Relaxed structures from a DFT study of the ligand transfer F* + NbCl5 → Cl* + NbFCl4, which hands Cl to a top Hf atom (originally bonded to 5 F and 3 O) on fluorinated monoclinic HfO2(-111), with 18.3 F per nm²

They can include metastable forms and reference structures, such as a clean host or a free molecule. Learned potentials proposed many of the starting structures, and made any amorphous part.

A slab (5 Cl, 48 F, 36 Hf, 1 Nb and 48 O atoms), relaxed in r2SCAN+rVV10 with the first 48 atoms held:
138
Lattice="11.8704 0 0 -4.9449 11.0328 0 0 0 27.5" pbc="T T F"
F 9.338 1.95 6.002
F 3.736 5.632 6
F -1.868 9.308 6
F 6.496 1.331 6.55
F 0.893 5.012 6.549
F 7.156 8.689 6.55
F 2.478 2.904 6.79
F 8.741 6.584 6.793
F 3.136 10.257 6.793
F -0.059 2.375 6.91
F 6.208 6.051 6.912
F 0.603 9.726 6.913
F 7.902 3.656 7.112
F 2.297 7.333 7.113
F -3.308 11.009 7.113
F 10.588 0.273 7.436
F 4.982 3.952 7.436
F -0.624 7.63 7.437
O 4.238 0.622 7.831
Hf 9.644 2.478 7.787
O -1.368 4.301 7.831
Hf 4.039 6.155 7.787
O 4.898 7.978 7.832
Hf -1.566 9.832 7.786
Hf 6.326 0.195 8.047
Hf 0.721 3.875 8.045
Hf 6.986 7.552 8.046
Hf 3.796 2.488 8.232
Hf -1.809 6.166 8.234
Hf 4.457 9.844 8.233
F 8.348 0.873 8.5
F 2.743 4.551 8.499
F -2.862 8.229 8.502
Hf 0.484 0.349 8.714
Hf 6.749 4.027 8.713
Hf 1.143 7.705 8.713
F 1.806 2.053 8.871
O 5.873 2.157 8.941
F 8.072 5.729 8.873
O 0.267 5.835 8.941
F 2.467 9.407 8.875
O 6.533 9.512 8.942
O -0.677 2.062 9.205
O 5.588 5.74 9.205
O -0.017 9.419 9.206
O 8.494 3.226 9.455
O 2.889 6.904 9.455
O -2.716 10.583 9.456
O 3.81 2.908 10.173
O -1.794 6.596 10.171
O 4.471 10.269 10.174
O 6.604 0.203 10.485
O 0.998 3.879 10.476
O 7.259 7.559 10.477
O 0.211 0.252 10.815
O 6.477 3.926 10.815
O 0.87 7.606 10.815
Hf 5.506 1.972 11.091
Hf -0.103 5.65 11.088
Hf 6.164 9.326 11.089
O -1.395 4.097 11.248
O 4.212 0.42 11.273
Hf -0.294 2.312 11.29
Hf 5.971 5.988 11.297
O 4.871 7.774 11.273
Hf 0.368 9.665 11.3
O 9.632 1.684 11.535
Hf 8.531 3.473 11.51
O 4.024 5.36 11.532
Hf 2.923 7.146 11.513
O -1.58 9.04 11.537
Hf -2.681 10.825 11.516
Hf 8.344 0.129 11.723
Hf 2.737 3.808 11.716
Hf -2.869 7.488 11.715
O 1.753 1.852 11.995
O 8.019 5.533 11.981
O 2.42 9.201 11.99
O 7.251 1.904 12.341
O 1.636 5.577 12.33
O -3.967 9.26 12.33
O 4.439 2.871 12.641
O -1.181 6.537 12.639
O 5.09 10.212 12.645
O -0.267 2.573 13.348
O 5.998 6.218 13.354
O 0.393 9.897 13.355
O 2.656 0.059 13.606
O 8.964 3.773 13.585
O 3.306 7.389 13.608
F 0.167 0.059 13.934
O 2.369 3.62 13.853
F 6.46 3.717 13.947
O -3.243 7.299 13.857
F 0.824 7.398 13.928
O 3.014 10.957 13.858
Hf 1.493 1.759 14.09
Hf 7.759 5.442 14.084
Hf 2.145 9.098 14.092
F 5.486 1.206 14.304
F -0.114 4.893 14.316
F 6.154 8.558 14.308
Hf 4.454 3.28 14.577
Hf -1.164 6.958 14.578
Hf 5.105 10.627 14.578
Hf 7.506 1.865 14.776
Hf 1.916 5.577 14.758
Hf -3.7 9.249 14.784
O 9.602 1.476 14.872
Hf -1.418 3.287 14.994
O 4.007 5.143 14.977
Hf 4.854 6.969 15.042
O -1.61 8.825 14.974
Hf -0.755 10.646 15.037
F 3.245 1.84 15.383
F -2.357 5.508 15.395
F 3.911 9.171 15.377
F 0.299 2.118 15.675
F 6.605 5.791 15.692
F 0.986 9.458 15.694
F 8.368 3.355 15.885
F 2.712 7.059 15.908
F -2.891 10.746 15.907
F 5.802 2.839 16.006
F 0.178 6.544 16.004
F 6.459 10.198 15.998
F 7.353 0.704 16.247
F 1.747 4.425 16.243
F 8.017 8.09 16.262
F 4.523 0.166 16.807
F -0.989 3.928 16.806
F 5.177 7.506 16.818
Cl 9.871 1.478 18.142
Cl 1.026 2.487 18.707
Cl 8.731 4.473 18.828
Nb -1.058 3.453 19.059
Cl -0.059 5.53 19.15
Cl -1.236 2.964 21.243

A slab (5 Cl, 48 F, 36 Hf, 1 Nb and 48 O atoms), relaxed in r2SCAN+rVV10 with the first 48 atoms held:
138
Lattice="11.8704 0 0 -4.9449 11.0328 0 0 0 27.5" pbc="T T F"
F 9.338 1.95 6.002
F 3.736 5.632 6
F -1.868 9.308 6
F 6.496 1.331 6.55
F 0.893 5.012 6.549
F 7.156 8.689 6.55
F 2.478 2.904 6.79
F 8.741 6.584 6.793
F 3.136 10.257 6.793
F -0.059 2.375 6.91
F 6.208 6.051 6.912
F 0.603 9.726 6.913
F 7.902 3.656 7.112
F 2.297 7.333 7.113
F -3.308 11.009 7.113
F 10.588 0.273 7.436
F 4.982 3.952 7.436
F -0.624 7.63 7.437
O 4.238 0.622 7.831
Hf 9.644 2.478 7.787
O -1.368 4.301 7.831
Hf 4.039 6.155 7.787
O 4.898 7.978 7.832
Hf -1.566 9.832 7.786
Hf 6.326 0.195 8.047
Hf 0.721 3.875 8.045
Hf 6.986 7.552 8.046
Hf 3.796 2.488 8.232
Hf -1.809 6.166 8.234
Hf 4.457 9.844 8.233
F 8.348 0.873 8.5
F 2.743 4.551 8.499
F -2.862 8.229 8.502
Hf 0.484 0.349 8.714
Hf 6.749 4.027 8.713
Hf 1.143 7.705 8.713
F 1.806 2.053 8.871
O 5.873 2.157 8.941
F 8.072 5.729 8.873
O 0.267 5.835 8.941
F 2.467 9.407 8.875
O 6.533 9.512 8.942
O -0.677 2.062 9.205
O 5.588 5.74 9.205
O -0.017 9.419 9.206
O 8.494 3.226 9.455
O 2.889 6.904 9.455
O -2.716 10.583 9.456
O 3.811 2.908 10.173
O -1.794 6.596 10.171
O 4.471 10.269 10.174
O 6.604 0.203 10.485
O 0.998 3.879 10.476
O 7.259 7.559 10.477
O 0.211 0.252 10.815
O 6.477 3.926 10.815
O 0.87 7.606 10.815
Hf 5.506 1.972 11.091
Hf -0.103 5.65 11.088
Hf 6.164 9.326 11.089
O -1.395 4.097 11.248
O 4.212 0.42 11.273
Hf -0.294 2.312 11.29
Hf 5.971 5.988 11.297
O 4.871 7.774 11.273
Hf 0.368 9.665 11.3
O 9.632 1.684 11.535
Hf 8.531 3.473 11.51
O 4.024 5.36 11.532
Hf 2.923 7.146 11.513
O -1.58 9.04 11.537
Hf -2.681 10.825 11.516
Hf 8.344 0.129 11.723
Hf 2.737 3.808 11.716
Hf -2.869 7.488 11.716
O 1.753 1.852 11.994
O 8.019 5.533 11.981
O 2.42 9.201 11.99
O 7.251 1.904 12.341
O 1.636 5.577 12.33
O -3.967 9.26 12.33
O 4.439 2.87 12.641
O -1.181 6.537 12.639
O 5.09 10.212 12.645
O -0.267 2.574 13.348
O 5.998 6.218 13.354
O 0.393 9.897 13.355
O 2.656 0.059 13.606
O 8.963 3.772 13.585
O 3.306 7.388 13.608
F 0.167 0.06 13.934
O 2.37 3.62 13.853
F 6.46 3.717 13.947
O -3.243 7.299 13.858
F 0.825 7.397 13.929
O 3.014 10.957 13.858
Hf 1.493 1.759 14.09
Hf 7.758 5.442 14.084
Hf 2.145 9.098 14.092
F 5.486 1.206 14.304
F -0.114 4.893 14.317
F 6.154 8.558 14.308
Hf 4.454 3.28 14.578
Hf -1.164 6.958 14.578
Hf 5.105 10.627 14.578
Hf 7.506 1.865 14.775
Hf 1.916 5.577 14.758
Hf -3.7 9.249 14.784
O 9.602 1.476 14.87
Hf -1.418 3.287 14.994
O 4.006 5.143 14.978
Hf 4.854 6.969 15.042
O -1.61 8.825 14.974
Hf -0.755 10.646 15.037
F 3.245 1.84 15.383
F -2.356 5.508 15.395
F 3.91 9.171 15.377
F 0.299 2.118 15.675
F 6.604 5.791 15.693
F 0.987 9.458 15.694
F 8.368 3.354 15.885
F 2.712 7.059 15.909
F -2.891 10.746 15.907
F 5.802 2.839 16.006
F 0.178 6.544 16.005
F 6.46 10.197 15.998
F 7.354 0.704 16.247
F 1.745 4.425 16.243
F 8.018 8.09 16.262
F 4.524 0.166 16.807
F -0.994 3.923 16.809
F 5.177 7.508 16.817
Cl 9.878 1.459 18.137
Cl 1.028 2.485 18.702
Cl 8.723 4.444 18.835
Nb -1.061 3.436 19.06
Cl -0.075 5.518 19.164
Cl -1.235 2.935 21.242

A slab (5 Cl, 48 F, 36 Hf, 1 Nb and 48 O atoms), relaxed in r2SCAN+rVV10 with the first 48 atoms held:
138
Lattice="11.8704 0 0 -4.9449 11.0328 0 0 0 27.5" pbc="T T F"
F 9.338 1.95 6.002
F 3.736 5.632 6
F -1.868 9.308 6
F 6.496 1.331 6.55
F 0.893 5.012 6.549
F 7.156 8.689 6.55
F 2.478 2.904 6.79
F 8.741 6.584 6.793
F 3.136 10.257 6.793
F -0.059 2.375 6.91
F 6.208 6.051 6.912
F 0.603 9.726 6.913
F 7.902 3.656 7.112
F 2.297 7.333 7.113
F -3.308 11.009 7.113
F 10.588 0.273 7.436
F 4.982 3.952 7.436
F -0.624 7.63 7.437
O 4.238 0.622 7.831
Hf 9.644 2.478 7.787
O -1.368 4.301 7.831
Hf 4.039 6.155 7.787
O 4.898 7.978 7.832
Hf -1.566 9.832 7.786
Hf 6.326 0.195 8.047
Hf 0.721 3.875 8.045
Hf 6.986 7.552 8.046
Hf 3.796 2.488 8.232
Hf -1.809 6.166 8.234
Hf 4.457 9.844 8.233
F 8.348 0.873 8.5
F 2.743 4.551 8.499
F -2.862 8.229 8.502
Hf 0.484 0.349 8.714
Hf 6.749 4.027 8.713
Hf 1.143 7.705 8.713
F 1.806 2.053 8.871
O 5.873 2.157 8.941
F 8.072 5.729 8.873
O 0.267 5.835 8.941
F 2.467 9.407 8.875
O 6.533 9.512 8.942
O -0.677 2.062 9.205
O 5.588 5.74 9.205
O -0.017 9.419 9.206
O 8.494 3.226 9.455
O 2.889 6.904 9.455
O -2.716 10.583 9.456
O 3.804 2.947 10.178
O -1.804 6.593 10.157
O 4.48 10.282 10.18
O 6.603 0.239 10.492
O 0.983 3.83 10.456
O 7.283 7.544 10.479
O 0.22 0.253 10.824
O 6.484 3.923 10.819
O 0.867 7.634 10.804
Hf 5.463 1.991 11.108
Hf -0.073 5.651 11.063
Hf 6.166 9.312 11.103
O 4.19 0.429 11.212
O 4.897 7.762 11.213
Hf -0.283 2.307 11.294
O -1.383 4.094 11.278
Hf 5.989 5.979 11.308
Hf 0.372 9.682 11.296
Hf 8.553 3.49 11.484
Hf 2.928 7.145 11.519
Hf -2.678 10.814 11.508
O 9.638 1.686 11.566
O 4.066 5.348 11.567
O -1.571 9.042 11.556
Hf 8.35 0.11 11.718
Hf 2.732 3.826 11.735
Hf -2.861 7.464 11.717
O 1.746 1.865 12.044
O 8.054 5.497 12.04
O 2.406 9.245 11.966
O 1.674 5.581 12.153
O -3.954 9.222 12.342
O 7.245 1.919 12.358
O -1.17 6.557 12.575
O 4.337 2.805 12.682
O 5.079 10.207 12.671
O 0.463 10.07 13.344
O -0.228 2.608 13.399
O 6.037 6.209 13.362
O 3.456 7.584 13.492
O 2.69 0.016 13.573
O 8.937 3.623 13.625
F 0.174 0.053 13.84
F 6.332 3.745 13.903
O -3.179 7.235 13.916
F 0.803 7.54 13.854
O 3.057 11.02 13.93
Hf 1.535 1.671 14.124
O 2.26 3.615 14.127
F -0.001 5.064 14.139
Hf 2.182 9.1 14.081
Hf 7.744 5.391 14.18
F 6.219 8.557 14.302
Hf 7.67 2.038 14.494
Hf -1.098 6.97 14.496
F 5.627 1.379 14.56
Hf 4.371 3.371 14.646
Hf 5.148 10.676 14.613
Hf -3.636 9.224 14.753
O 9.637 1.557 14.923
O 3.884 5.263 14.897
Hf 4.822 7.023 14.949
O -1.52 8.854 14.925
Hf -1.213 3.313 15.008
Hf -0.69 10.692 15.013
F 3.294 1.744 15.347
F 3.972 9.171 15.336
Hf 1.805 5.317 15.442
F -2.15 5.365 15.35
F 0.261 1.826 15.692
F 7.855 3.756 15.697
F 6.615 5.998 15.711
F 2.52 7.207 15.733
F 1.101 9.626 15.706
F -2.882 10.778 15.848
F 6.598 10.161 15.933
F 0.159 6.593 16.078
F 0.268 4.12 16.22
F 5.281 3.246 16.315
F 8.162 8.125 16.293
F 7.416 1.392 16.445
F 4.921 7.402 16.812
F 4.463 0.078 16.855
F 2.527 4.605 17.02
Cl 9.971 3.006 17.528
Cl 4.496 10.81 17.654
Nb 8.084 1.517 18.485
Cl 6.966 3.476 18.69
Cl 6.405 0.155 19.088
Cl 9.164 1.575 20.465

A slab (1 Cl, 47 F, 36 Hf and 48 O atoms), relaxed in r2SCAN+rVV10 with the first 48 atoms held:
132
Lattice="11.8704 0 0 -4.9449 11.0328 0 0 0 27.5" pbc="T T F"
F 9.338 1.95 6.002
F 3.736 5.632 6
F -1.868 9.308 6
F 6.496 1.331 6.55
F 0.893 5.012 6.549
F 7.156 8.689 6.55
F 2.478 2.904 6.79
F 8.741 6.584 6.793
F 3.136 10.257 6.793
F -0.059 2.375 6.91
F 6.208 6.051 6.912
F 0.603 9.726 6.913
F 7.902 3.656 7.112
F 2.297 7.333 7.113
F -3.308 11.009 7.113
F 10.588 0.273 7.436
F 4.982 3.952 7.436
F -0.624 7.63 7.437
O 4.238 0.622 7.831
Hf 9.644 2.478 7.787
O -1.368 4.301 7.831
Hf 4.039 6.155 7.787
O 4.898 7.978 7.832
Hf -1.566 9.832 7.786
Hf 6.326 0.195 8.047
Hf 0.721 3.875 8.045
Hf 6.986 7.552 8.046
Hf 3.796 2.488 8.232
Hf -1.809 6.166 8.234
Hf 4.457 9.844 8.233
F 8.348 0.873 8.5
F 2.743 4.551 8.499
F -2.862 8.229 8.502
Hf 0.484 0.349 8.714
Hf 6.749 4.027 8.713
Hf 1.143 7.705 8.713
F 1.806 2.053 8.871
O 5.873 2.157 8.941
F 8.072 5.729 8.873
O 0.267 5.835 8.941
F 2.467 9.407 8.875
O 6.533 9.512 8.942
O -0.677 2.062 9.205
O 5.588 5.74 9.205
O -0.017 9.419 9.206
O 8.494 3.226 9.455
O 2.889 6.904 9.455
O -2.716 10.583 9.456
O 3.806 2.923 10.197
O -1.796 6.599 10.168
O 4.474 10.28 10.165
O 6.604 0.248 10.509
O 0.977 3.827 10.476
O 7.296 7.538 10.479
O 0.2 0.244 10.808
O 6.497 3.936 10.81
O 0.86 7.639 10.805
Hf 5.435 2.018 11.149
Hf -0.065 5.642 11.071
Hf 6.182 9.303 11.073
O 4.187 0.429 11.243
O -1.402 4.091 11.242
O 4.897 7.76 11.205
Hf -0.282 2.306 11.293
Hf 5.964 5.98 11.287
Hf 0.378 9.69 11.312
Hf 8.556 3.498 11.462
Hf 2.916 7.15 11.528
Hf -2.687 10.814 11.511
O 9.624 1.69 11.588
O 4.055 5.364 11.568
O -1.549 9.022 11.597
Hf 8.344 0.093 11.685
Hf -2.837 7.465 11.717
Hf 2.739 3.829 11.789
O 1.731 1.815 12.004
O 8.023 5.521 12.038
O 2.399 9.238 11.982
O 1.666 5.601 12.138
O -3.962 9.229 12.322
O 7.255 1.955 12.381
O 5.088 10.181 12.603
O -1.18 6.429 12.651
O 4.526 2.898 12.755
O -0.247 2.709 13.378
O 5.96 6.143 13.39
O 0.495 10.144 13.359
O 3.489 7.63 13.523
O 8.887 3.661 13.641
O -2.298 11.001 13.575
F 0.155 0.113 13.822
O 2.37 3.533 13.82
F 0.735 7.612 13.828
O -3.186 7.294 13.893
O 3.093 11.018 13.897
Hf 1.564 1.732 14.098
Hf 7.742 5.471 14.114
Hf 2.169 9.092 14.125
F 6.41 3.743 14.29
F 6.221 8.594 14.313
Hf 7.73 2.007 14.416
Hf -1.095 6.997 14.548
Hf 5.156 10.632 14.523
F 0.163 5.043 14.622
Hf -3.616 9.324 14.71
Hf 4.264 3.534 14.784
F 5.884 1.301 14.912
O -1.531 8.893 14.925
O 9.696 1.499 14.967
Hf -1.277 3.327 15.005
Hf 4.808 7.036 14.974
Hf -0.664 10.722 15.032
F 3.436 1.683 15.184
O 3.702 5.396 15.197
F -2.249 5.401 15.302
F 3.95 9.27 15.429
F 0.304 2.055 15.668
F 6.664 5.993 15.716
F 2.376 7.423 15.738
F 1.115 9.707 15.733
F -2.982 10.907 15.822
F 8.324 3.225 15.97
F 6.473 10.274 15.969
Hf 1.749 5.515 16.223
F 2.419 3.639 16.32
F 0.028 6.834 16.253
F 8.133 8.242 16.26
F 5.151 3.287 16.452
F 4.914 7.445 16.822
F -0.591 11.008 16.903
Cl -0.479 4.151 17.247
F 2.136 5.846 17.999

A molecule (4 Cl, 1 F and 1 Nb atoms), relaxed in r2SCAN+rVV10:
6
pbc="F F F"
F 0.328 0.725 -1.724
Nb 0.01 0.021 -0.049
Cl -1.898 -1.096 0.46
Cl 1.502 0.212 1.647
Cl 1.022 -1.923 -0.816
Cl -0.963 2.062 0.481

A molecule (4 Cl, 1 F and 1 Nb atoms), relaxed in r2SCAN+rVV10:
6
pbc="F F F"
F 0.82 0.09 -1.735
Nb 0.02 0.002 -0.043
Cl -1.947 -0.499 -1.059
Cl 0.604 2.172 0.285
Cl -0.969 -0.107 2.056
Cl 1.472 -1.658 0.496
